Relaxed structures from a DFT study of randomly placed interstitial H atoms in NiAl (Pm-3m); 6.1 per 100 lattice sites

They can include metastable forms, forms that only their symmetry keeps from distorting, and reference structures, such as a clean host or a free molecule. Many lattices were held, and may come from another functional. Learned potentials proposed many of the starting structures, and made any amorphous part.

A periodic cell (106 Al, 13 H and 106 Ni atoms), relaxed in PBEsol with the lattice free:
225
Lattice="-0.0032 -11.5284 5.7458 2.8723 -5.7535 -11.472 14.3988 2.8861 2.8728" pbc="T T T"
Al 4.356 -7.15 -10.052
Ni 2.907 -8.643 -8.602
Ni 5.721 -8.626 -8.595
Ni 2.876 -5.791 -8.604
Ni 8.648 -5.759 -8.595
Ni 11.512 -5.75 -8.598
Ni 5.782 -5.742 -8.591
Al 4.322 -12.986 -7.174
Al 7.217 -10.056 -7.152
Al 10.07 -10.07 -7.163
Al 7.203 -7.195 -7.169
Al 10.078 -7.193 -7.167
Al 12.951 -7.182 -7.168
Al 4.304 -4.318 -7.171
Al 7.209 -4.308 -7.176
Al 10.08 -4.312 -7.182
Al 12.945 -4.305 -7.179
Al 15.786 -4.262 -7.185
Al 4.377 -10.07 -7.129
H 2.886 -8.623 -7.062
Al 4.356 -7.151 -7.145
Ni 11.518 -8.635 -5.751
Ni 8.648 -5.737 -5.756
Ni 11.504 -5.742 -5.76
Ni 5.761 -2.896 -5.755
Ni 8.663 -2.874 -5.753
Ni 11.498 -2.866 -5.757
Ni 2.871 -17.272 -5.724
Ni 2.717 -14.405 -5.722
H 4.303 -14.44 -5.703
Ni 5.896 -14.412 -5.71
Ni 5.759 -11.56 -5.745
Ni 3.015 -11.534 -5.749
Ni 8.633 -11.523 -5.732
Ni 11.506 -11.522 -5.739
Ni 14.362 -8.651 -5.731
Ni 5.776 -8.62 -5.717
Ni 8.639 -8.626 -5.724
Ni 17.131 -8.597 -5.729
Ni 2.853 -5.774 -5.729
Ni 5.771 -5.717 -5.746
Ni 14.401 -5.722 -5.737
Ni 2.871 -2.87 -5.748
Ni 14.364 -2.874 -5.723
Ni 2.839 -8.643 -5.53
Al 4.307 -15.874 -4.263
Al 7.22 -15.864 -4.279
Al 10.076 -12.954 -4.294
Al 4.329 -12.949 -4.25
Al 7.215 -12.949 -4.274
Al 12.939 -12.945 -4.292
Al 4.331 -10.104 -4.285
Al 7.203 -10.108 -4.333
Al 10.093 -10.091 -4.319
Al 12.925 -10.096 -4.309
Al 15.793 -10.109 -4.329
Al 4.345 -7.171 -4.308
Al 7.207 -7.156 -4.331
Al 10.093 -7.167 -4.327
Al 12.916 -7.183 -4.337
Al 15.781 -7.202 -4.309
Al 1.477 -4.291 -4.314
Al 4.338 -4.301 -4.316
Al 7.21 -4.31 -4.303
Al 10.07 -4.316 -4.304
Al 12.914 -4.314 -4.332
Al 15.811 -4.273 -4.308
Al 10.096 -1.481 -4.286
Al 12.929 -1.458 -4.305
Al 15.854 -1.432 -4.326
Ni 2.874 -14.413 -2.868
Ni 5.75 -14.419 -2.877
Ni 8.641 -14.416 -2.875
Ni 11.516 -14.408 -2.873
Ni 14.367 -14.388 -2.873
Ni 2.85 -11.538 -2.868
Ni 8.651 -11.508 -2.861
Ni 11.51 -11.526 -2.852
Ni 14.38 -11.505 -2.852
Ni 5.634 -8.663 -2.86
Ni 2.862 -8.631 -2.856
H 7.218 -8.62 -2.901
Ni 8.8 -8.615 -2.89
Ni 11.511 -8.616 -2.876
Ni 14.228 -8.632 -2.859
Ni 14.373 -5.899 -2.863
Ni 5.778 -5.752 -2.856
Ni 8.633 -5.754 -2.881
Ni 11.513 -5.742 -2.874
H 14.335 -4.313 -2.861
Ni 2.869 -2.877 -2.876
Ni 5.78 -2.856 -2.868
Ni 8.637 -2.878 -2.856
Ni 11.513 -2.912 -2.858
Ni 5.779 -11.5 -2.846
H 15.825 -8.674 -2.838
H 1.439 -5.755 -2.824
Ni 3.033 -5.729 -2.843
Ni 14.396 -2.726 -2.83
Al 7.199 -12.996 -1.463
Al 10.072 -12.985 -1.462
Al 4.305 -12.983 -1.445
Al 12.956 -12.972 -1.442
Al 15.806 -12.979 -1.409
Al 1.42 -10.09 -1.415
Al 4.276 -10.109 -1.45
Al 7.218 -10.087 -1.445
Al 10.095 -10.065 -1.442
Al 12.94 -10.074 -1.422
Al 15.803 -10.098 -1.381
Al 1.405 -7.247 -1.402
Al 4.314 -7.206 -1.439
Al 7.249 -7.162 -1.432
Al 10.089 -7.173 -1.414
Al 12.911 -7.19 -1.386
Al 15.804 -7.205 -1.359
Al 1.457 -4.301 -1.416
Al 4.35 -4.263 -1.439
Al 7.224 -4.3 -1.437
Al 10.067 -4.325 -1.429
Al 12.894 -4.346 -1.402
Al 15.819 -4.307 -1.392
Al 7.207 -1.469 -1.395
Al 10.088 -1.453 -1.409
Al 1.473 -1.403 -1.438
Al 4.319 -1.447 -1.416
Al 12.884 -1.432 -1.426
H 14.372 0.037 -1.43
Ni 5.755 -11.67 0.023
Ni 2.903 -11.517 -0.003
Ni 8.482 -11.536 0.019
H 10.062 -11.538 0.008
Ni 11.643 -11.521 0.009
Ni 14.377 -11.531 0.015
H 5.71 -10.078 0.003
Ni 8.639 -8.655 -0.011
Ni 2.901 -8.65 -0.009
Ni 11.488 -8.642 0.022
Ni 14.381 -8.633 0.022
Ni 5.789 -8.491 -0.022
Ni 2.738 -5.783 0.004
Ni 11.48 -5.763 0.045
H 4.32 -5.74 0.014
Ni 5.907 -5.74 0.023
Ni 8.656 -5.744 0.028
Ni 14.381 -5.731 0.024
Ni 2.901 -2.868 0.018
Ni 5.767 -2.897 0.023
Ni 8.662 -2.883 0.024
Ni 11.484 -2.894 0.027
Ni 14.244 -2.879 -0.013
Ni 2.895 0.026 0.002
Ni 5.776 -0.008 -0.002
Ni 8.634 -0.001 -0.003
Ni 11.508 0.019 0.005
Ni 14.395 0.007 0.133
Al 4.293 -13.002 1.441
Al 7.207 -13.026 1.439
Al 1.46 -12.933 1.432
Al 1.438 -10.09 1.429
Al 15.84 -10.065 1.44
Al 12.939 -10.042 1.447
Al 1.42 -7.257 1.421
Al 12.944 -7.201 1.446
Al 1.464 -4.311 1.412
Al 4.333 -1.433 1.44
Al 7.209 -1.438 1.442
Al 10.073 -1.426 1.447
Al 12.905 -1.449 1.448
Al 7.21 1.432 1.435
Al 10.069 1.443 1.43
Al 12.915 1.493 1.418
Al 4.278 -10.07 1.458
Al 7.216 -10.049 1.456
Al 10.085 -10.043 1.461
Al 4.335 -7.246 1.469
Al 7.233 -7.203 1.473
Al 10.059 -7.204 1.453
Al 4.343 -4.272 1.465
Al 7.223 -4.296 1.468
Al 10.068 -4.323 1.463
Al 12.935 -4.331 1.47
Ni 14.366 -11.507 2.735
Ni 14.374 0.047 2.69
H 1.45 -5.78 2.846
H 7.211 -11.556 2.905
Ni 2.883 -11.53 2.876
Ni 5.628 -11.528 2.861
Ni 8.793 -11.534 2.883
Ni 11.507 -11.514 2.878
Ni 5.783 -8.682 2.879
Ni 2.855 -8.646 2.899
Ni 8.633 -8.649 2.904
Ni 11.5 -8.611 2.892
Ni 14.383 -8.649 2.891
Ni 3.041 -5.772 2.866
Ni 5.77 -5.756 2.869
Ni 8.628 -5.759 2.895
Ni 11.502 -5.773 2.882
Ni 14.369 -5.787 2.887
Ni 5.769 -2.858 2.884
Ni 8.647 -2.868 2.883
Ni 11.502 -2.892 2.876
Ni 14.397 -2.873 2.89
Ni 11.505 0.022 2.873
H 14.344 0.027 4.211
Al 1.43 -10.12 4.285
Al 4.331 -10.089 4.315
Al 7.205 -10.07 4.349
Al 10.08 -10.069 4.336
Al 12.914 -10.048 4.313
Al 4.364 -7.219 4.308
Al 7.195 -7.203 4.313
Al 10.061 -7.2 4.315
Al 12.951 -7.2 4.321
Al 10.07 -4.325 4.308
Al 12.94 -4.336 4.3
Al 12.893 -1.454 4.279
Ni 11.487 -8.62 5.746
Ni 14.402 -8.647 5.723
Ni 11.503 -5.777 5.725
Ni 14.411 -5.765 5.746
Ni 5.771 -8.644 5.764
Ni 8.626 -8.632 5.759
Al 12.939 -7.215 7.164

A periodic cell (106 Al, 13 H and 106 Ni atoms), relaxed in PBEsol with the lattice free:
225
Lattice="-2.878 5.748 -11.5038 2.8753 -11.4881 -5.7473 -14.4411 -2.8905 0.0047" pbc="T T T"
Al -13.013 -7.23 -15.82
Al -10.112 -7.24 -15.799
Al -7.202 -7.224 -15.797
Al -4.328 -7.194 -15.798
Al -7.187 -4.266 -15.773
Al -4.312 -4.293 -15.797
Al -1.465 -4.32 -15.83
Ni -11.545 -8.62 -14.358
Ni -14.459 -5.901 -14.382
Ni -11.702 -5.758 -14.363
Ni -5.767 -5.752 -14.36
Ni -2.905 -5.752 -14.375
Ni -8.526 -5.735 -14.379
Ni -0.024 -5.748 -14.375
H -14.467 -4.312 -14.368
Ni -11.566 -2.896 -14.369
Ni -8.67 -2.88 -14.361
Ni -5.744 -2.873 -14.354
Ni -2.868 -2.867 -14.378
Ni -14.444 -2.73 -14.361
Ni -8.665 -8.614 -14.35
H -10.111 -5.763 -14.331
Al -13.022 -10.043 -12.952
Al -7.199 -1.484 -12.951
Al -10.101 -10.048 -12.946
Al -13.007 -7.224 -12.907
Al -10.11 -7.222 -12.903
Al -7.208 -7.195 -12.918
Al -4.33 -7.185 -12.931
Al -1.459 -7.177 -12.932
Al -12.975 -4.321 -12.904
Al -10.109 -4.289 -12.9
Al -7.2 -4.303 -12.913
Al -4.327 -4.318 -12.935
Al -1.47 -4.329 -12.93
Al -10.131 -1.47 -12.933
Al -15.929 -1.439 -12.945
Al -12.96 -1.425 -12.945
Al -4.305 -1.448 -12.946
Al -1.486 -1.445 -12.916
H -8.675 -0.017 -12.93
Al -7.198 1.446 -12.933
Al -4.292 1.436 -12.94
Ni -5.773 -0.007 -11.64
Ni -11.568 -8.645 -11.484
Ni -8.649 -8.62 -11.494
Ni -5.78 -8.618 -11.492
Ni -2.897 -8.606 -11.495
Ni 0.002 -8.599 -11.499
Ni -14.458 -5.772 -11.51
Ni -11.527 -5.776 -11.512
Ni -8.672 -5.761 -11.514
Ni -5.773 -5.763 -11.505
Ni -2.891 -5.756 -11.498
Ni -0.022 -5.729 -11.496
Ni -14.437 -3.033 -11.478
Ni -11.574 -2.867 -11.462
Ni -8.667 -2.871 -11.508
Ni -5.755 -2.876 -11.492
Ni -2.893 -2.903 -11.497
H -14.463 -1.451 -11.505
Ni -11.533 -0.002 -11.496
Ni -2.893 0.018 -11.483
Ni -14.438 0.133 -11.471
Ni -11.54 2.845 -11.476
Ni -14.442 2.854 -11.517
Ni -8.647 2.873 -11.545
Ni -5.764 2.857 -11.492
Ni -2.884 2.881 -11.484
Ni -8.652 -0.006 -11.349
H -11.588 -11.496 -10.058
Al -13.033 -10.038 -10.06
Al -10.104 -10.018 -10.073
Al -7.212 -10.044 -10.063
Al -4.349 -10.046 -10.071
Al -13.004 -7.193 -10.064
Al -10.115 -7.191 -10.059
Al -7.222 -7.184 -10.059
Al -4.337 -7.186 -10.058
Al -1.45 -7.183 -10.067
Al -12.981 -4.373 -10.072
Al -10.091 -4.335 -10.074
Al -7.235 -4.343 -10.078
Al -4.319 -4.344 -10.072
Al -1.445 -4.311 -10.061
Al -7.242 -1.477 -10.053
Al -4.291 -1.458 -10.073
Al -1.473 -1.472 -10.058
Al -12.968 -1.418 -10.054
H -5.795 -0.022 -10.053
Al -4.315 1.46 -10.054
Al -4.339 4.315 -10.065
Al -10.098 -1.447 -10.049
Al -15.892 1.443 -10.035
Al -12.975 1.436 -10.035
Al -10.108 1.442 -10.039
Al -7.228 1.476 -10.043
Al -1.485 1.461 -10.045
Ni -8.702 -11.512 -8.767
Ni -5.777 -2.892 -8.772
Ni -5.796 -11.472 -8.592
Ni -11.572 -8.63 -8.64
Ni -8.673 -8.614 -8.619
Ni -5.779 -8.611 -8.62
Ni -2.885 -8.622 -8.632
Ni 0.007 -8.605 -8.643
Ni -14.433 -5.759 -8.617
Ni -11.558 -5.756 -8.623
Ni -8.682 -5.77 -8.628
Ni -2.868 -5.757 -8.634
Ni -5.779 -5.748 -8.615
Ni -0.013 -5.738 -8.627
Ni -14.579 -2.886 -8.642
H -12.995 -2.901 -8.604
Ni -11.406 -2.896 -8.611
Ni -8.658 -2.903 -8.607
Ni -2.894 -2.903 -8.614
Ni -14.428 -0.025 -8.634
Ni -11.541 -0.016 -8.603
Ni -8.655 0.009 -8.622
Ni -2.903 -0.001 -8.635
Ni -8.656 2.87 -8.606
Ni -5.769 2.867 -8.624
Ni -2.901 2.911 -8.616
Ni -11.541 -11.518 -8.477
Ni -5.756 -0.01 -8.467
H -8.678 -11.501 -7.182
H -2.897 -11.496 -7.189
Al -10.141 -10.016 -7.171
Al -7.233 -10.029 -7.213
Al -4.335 -10.028 -7.214
Al -1.424 -10.023 -7.195
Al 1.404 -10.047 -7.161
Al -13.002 -7.203 -7.196
Al -10.126 -7.196 -7.193
Al -7.237 -7.169 -7.205
Al -4.31 -7.169 -7.207
Al -1.444 -7.189 -7.196
Al 1.423 -7.167 -7.185
Al -13.003 -4.353 -7.165
Al -7.246 -4.351 -7.19
Al -4.303 -4.35 -7.192
Al -10.102 -4.344 -7.172
Al -1.441 -4.312 -7.198
H -5.782 -2.902 -7.189
Al -12.978 -1.435 -7.175
Al -10.092 -1.432 -7.171
Al -7.254 -1.434 -7.174
Al -4.294 -1.441 -7.181
Al -1.449 -1.45 -7.189
Al -10.1 1.434 -7.186
Al -1.468 1.443 -7.199
Al -7.222 1.451 -7.171
Al -4.316 1.46 -7.173
Al -10.135 -12.951 -7.132
Ni -14.456 0.01 -5.896
Ni -8.66 -8.618 -5.768
Ni -2.892 -8.639 -5.762
Ni -0.017 -8.608 -5.75
Ni -11.554 -5.782 -5.757
Ni -5.777 -5.751 -5.764
Ni -2.851 -5.768 -5.752
Ni -0.012 -5.746 -5.762
Ni -14.425 -2.876 -5.753
Ni -11.56 -2.902 -5.76
Ni -8.664 -2.895 -5.77
Ni -2.888 -2.886 -5.765
Ni -0.012 -2.888 -5.768
Ni -8.673 0.018 -5.761
Ni -5.773 -0.005 -5.762
Ni -2.872 0.006 -5.777
Ni -5.8 -11.624 -5.733
Ni -11.567 -11.486 -5.734
Ni -0.028 -11.486 -5.74
H -5.786 -10.041 -5.728
Ni -11.582 -8.615 -5.733
Ni -5.773 -8.458 -5.748
Ni -8.688 -5.774 -5.748
Ni -11.546 0.012 -5.747
Ni -8.636 -11.492 -5.595
Ni -2.915 -11.472 -5.603
Ni -5.772 -2.897 -5.603
Al -12.986 -1.467 -4.357
Al -4.292 -1.419 -4.354
Al -1.439 -1.431 -4.36
Al -10.126 -10.033 -4.332
Al -7.235 -10.013 -4.281
Al -13.023 -7.186 -4.321
Al -10.107 -7.182 -4.316
Al -7.253 -7.185 -4.302
Al -4.295 -7.188 -4.306
Al -1.45 -7.19 -4.308
Al 1.408 -7.18 -4.337
Al -12.997 -4.352 -4.344
Al -10.109 -4.342 -4.328
Al -7.26 -4.334 -4.332
Al -4.289 -4.344 -4.349
Al -1.424 -4.332 -4.328
Al -10.081 -1.443 -4.342
Al -7.26 -1.423 -4.326
Al -1.487 1.427 -4.335
Al -4.314 1.455 -4.337
Ni -5.764 -5.742 -3.01
Ni -5.739 -0.012 -3.028
Ni -11.582 -5.754 -2.862
Ni -8.65 -5.754 -2.869
Ni 0.003 -5.766 -2.881
Ni -2.895 -5.741 -2.863
Ni -14.588 -2.872 -2.889
H -12.997 -2.92 -2.875
Ni -11.408 -2.895 -2.871
Ni -8.675 -2.893 -2.895
Ni -5.915 -2.885 -2.862
H -4.32 -2.871 -2.899
Ni -2.727 -2.872 -2.893
Ni -0.005 -2.847 -2.896
Ni -2.906 -0.014 -2.865
Al -13.021 -4.339 -1.423
Al -10.089 -4.333 -1.43
Al -7.259 -4.311 -1.42
Al -10.08 -1.473 -1.435
Al -7.251 -1.461 -1.437
Al -4.303 -1.439 -1.41
Al -1.446 -1.434 -1.409
Ni -0.01 -0.015 -0.006

A periodic cell (106 Al, 13 H and 106 Ni atoms), relaxed in PBEsol with the lattice free:
225
Lattice="-0.0025 -5.7476 11.5346 -8.6261 8.6289 5.7729 -11.4991 -8.628 -2.8844" pbc="T T T"
H -11.505 -8.635 -1.442
Al -12.967 -7.161 -1.449
Al -10.042 -7.168 -1.447
Ni -14.391 -5.737 -0.015
Ni -11.509 -5.734 -0.047
Ni -8.612 -5.748 -0.003
Ni -8.622 -2.872 -0.014
Ni -5.748 -2.859 -0.016
Ni -11.517 -8.641 0.138
Al -12.956 -7.153 1.415
Al -10.072 -7.163 1.4
Al -12.943 -4.321 1.432
Al -10.084 -4.297 1.412
Al -7.188 -4.28 1.395
Al -4.318 -4.296 1.394
Al -1.466 -1.467 1.432
Al -10.047 -1.45 1.447
Al -7.188 -1.432 1.431
Al -4.312 -1.425 1.425
Al -4.312 1.444 1.428
Al -15.8 -4.336 1.455
Al -12.954 -1.451 1.453
Ni -5.739 0.026 2.843
Ni -8.625 -8.766 2.857
Ni -11.357 -8.661 2.881
H -12.944 -8.618 2.876
H -8.642 -7.186 2.87
Ni -14.359 -5.777 2.882
Ni -11.497 -5.774 2.864
Ni -5.9 -5.768 2.856
Ni -8.65 -5.602 2.858
Ni -17.236 -2.875 2.854
Ni -14.363 -2.885 2.884
Ni -11.518 -2.878 2.857
Ni -8.64 -2.859 2.886
Ni -5.712 -2.882 2.851
Ni -2.908 -2.898 2.851
Ni -17.266 -0.013 2.892
Ni -14.372 -0.005 2.918
Ni -11.503 0.01 2.865
Ni -8.622 -0.015 2.888
Ni -2.864 0.009 2.864
Ni -8.618 2.882 2.883
Ni -5.748 2.877 2.864
Al -7.168 -4.274 4.229
H -11.501 -11.52 4.338
Al -7.188 -7.215 4.326
Al -15.802 -4.323 4.292
Al -12.918 -4.331 4.307
Al -10.115 -4.311 4.306
Al -4.293 -4.283 4.334
Al -18.661 -1.474 4.324
Al -1.491 -1.469 4.285
Al -15.831 -1.438 4.311
Al -12.911 -1.434 4.308
Al -10.094 -1.433 4.289
Al -7.161 -1.411 4.268
Al -4.319 -1.432 4.288
Al -15.809 1.437 4.325
Al -12.936 1.439 4.325
Al -10.076 1.461 4.305
Al -7.165 1.462 4.29
Al -4.329 1.456 4.3
Al -12.937 4.313 4.324
Al -10.058 4.309 4.327
Al -7.2 4.3 4.336
Al -12.974 -10.061 4.352
Al -10.036 -10.067 4.366
Al -12.938 -7.163 4.352
Al -10.102 -7.199 4.351
Ni -14.361 -2.875 5.623
Ni -17.268 0.008 5.743
Ni -14.37 -0.035 5.742
Ni -11.483 -0.01 5.743
Ni -8.604 0.179 5.739
Ni -11.507 5.754 5.747
Ni -14.368 -8.616 5.776
Ni -11.532 -8.65 5.751
Ni -8.614 -8.624 5.791
Ni -8.653 -5.914 5.782
Ni -5.722 -5.864 5.771
Ni -14.362 -5.735 5.789
Ni -11.496 -5.741 5.787
H -8.258 -4.422 5.779
H -5.923 -4.305 5.789
Ni -17.224 -2.917 5.768
Ni -11.483 -2.874 5.784
Ni -8.636 -2.918 5.788
Ni -2.887 -2.857 5.8
Ni -5.771 -2.728 5.782
H -8.637 -1.365 5.762
Ni -5.76 0.005 5.755
Ni -3.024 0.011 5.752
Ni -14.364 2.878 5.765
Ni -11.522 2.876 5.762
Ni -8.611 2.878 5.767
Ni -5.756 2.866 5.779
Ni -8.636 5.75 5.783
Ni -11.506 -11.496 5.924
Al -12.953 -10.046 7.238
Al -10.058 -10.044 7.238
Al -15.798 -7.198 7.23
Al -12.932 -7.192 7.217
Al -10.091 -7.216 7.238
Al -15.817 -4.325 7.235
Al -12.908 -4.332 7.214
Al -4.29 -4.304 7.248
Al -1.473 -4.339 7.218
H -14.367 -2.881 7.211
Al -18.662 -1.477 7.168
Al -15.821 -1.435 7.178
Al -12.907 -1.413 7.206
Al -10.095 -1.422 7.247
Al -4.323 -1.421 7.249
Al -15.801 1.416 7.151
Al -12.943 1.405 7.167
Al -10.073 1.434 7.187
Al -7.167 1.436 7.208
Al -4.309 1.44 7.215
Al -10.07 4.327 7.176
Al -7.18 4.336 7.179
Al -7.198 -7.191 7.269
Al -4.285 -7.182 7.257
Al -10.096 -4.328 7.253
Al -7.169 -4.316 7.343
Al -7.169 -1.402 7.267
Ni -14.373 -8.626 8.649
Ni -14.367 -5.748 8.628
Ni -8.635 -2.853 8.64
Ni -14.392 -0.003 8.633
Ni -11.497 0.039 8.646
H -12.948 2.862 8.632
Ni -11.38 2.872 8.641
Ni -8.627 5.736 8.63
Ni -11.507 -11.496 8.676
Ni -8.619 -11.491 8.674
Ni -11.514 -8.623 8.669
Ni -8.632 -8.625 8.684
Ni -5.752 -8.626 8.666
Ni -17.263 -5.763 8.656
Ni -11.504 -5.765 8.686
Ni -8.639 -5.753 8.669
Ni -2.88 -5.755 8.681
Ni -5.734 -5.746 8.679
Ni -17.245 -2.88 8.653
Ni -11.522 -2.885 8.674
Ni -5.734 -2.869 8.682
Ni -2.872 -2.864 8.67
Ni -8.621 0.015 8.656
Ni -5.754 0.032 8.69
Ni -8.76 2.878 8.66
H -7.191 2.877 8.659
Ni -5.61 2.878 8.657
Ni -14.366 -2.857 8.801
Al -12.954 -10.051 10.098
Al -10.066 -10.056 10.096
Al -7.183 -10.059 10.098
Al -15.791 -7.183 10.075
Al -12.963 -7.204 10.094
Al -10.056 -7.201 10.093
Al -7.191 -7.177 10.103
Al -4.314 -7.183 10.103
Al -18.676 -4.317 10.09
Al -15.822 -4.328 10.089
Al -12.94 -4.349 10.086
Al -10.044 -4.303 10.081
Al -7.196 -4.304 10.117
Al -4.312 -4.309 10.109
Al -1.467 -4.307 10.101
Al -15.831 -1.434 10.109
Al -12.912 -1.395 10.075
Al -10.055 -1.414 10.084
Al -7.191 -1.43 10.106
Al -4.319 -1.422 10.103
Al -12.921 1.414 10.096
Al -10.063 1.426 10.135
Al -7.201 1.42 10.135
Al -10.091 4.326 10.113
Al -7.185 4.327 10.113
Ni -8.658 5.783 11.41
Ni -11.511 -8.626 11.535
H -17.253 -7.192 11.533
Ni -11.5 -5.893 11.545
Ni -8.641 -5.738 11.535
Ni -5.757 -5.74 11.534
Ni -2.865 -5.75 11.543
Ni -14.364 -3.023 11.549
Ni -8.644 -2.868 11.533
Ni -5.755 -2.869 11.526
Ni -2.892 -2.86 11.527
Ni -11.503 -2.717 11.544
Ni -11.535 2.872 11.538
Ni -14.402 -8.612 11.553
Ni -14.384 -5.764 11.551
Ni -17.246 -5.613 11.56
H -11.5 -4.304 11.55
Ni -17.247 -2.858 11.551
H -14.382 -1.44 11.57
Ni -11.5 0.002 11.565
Ni -8.64 -0.013 11.551
Ni -5.751 0.013 11.561
Ni -14.368 0.131 11.583
Ni -8.632 2.902 11.558
Al -15.792 -7.183 13.008
Al -18.677 -4.29 13.008
Al -15.815 -4.309 13.023
Al -12.955 -4.326 13.023
Al -10.037 -4.308 13.001
Al -7.196 -4.307 12.967
Al -7.204 -1.45 12.961
Al -15.842 -1.431 13.023
Al -12.924 -1.418 13.033
Al -10.051 -1.422 13.006
Al -4.306 -1.44 12.959
Al -10.065 1.449 12.99
Al -7.221 1.442 12.962
Ni -14.381 -2.855 14.422
Ni -11.5 -2.879 14.416
Ni -5.757 -0.145 14.416
Ni -11.487 0.009 14.447
Ni -8.615 0.009 14.418
Ni -8.617 2.89 14.416
Al -10.069 1.43 15.85
Al -7.204 1.424 15.874
Ni -8.642 2.877 17.174
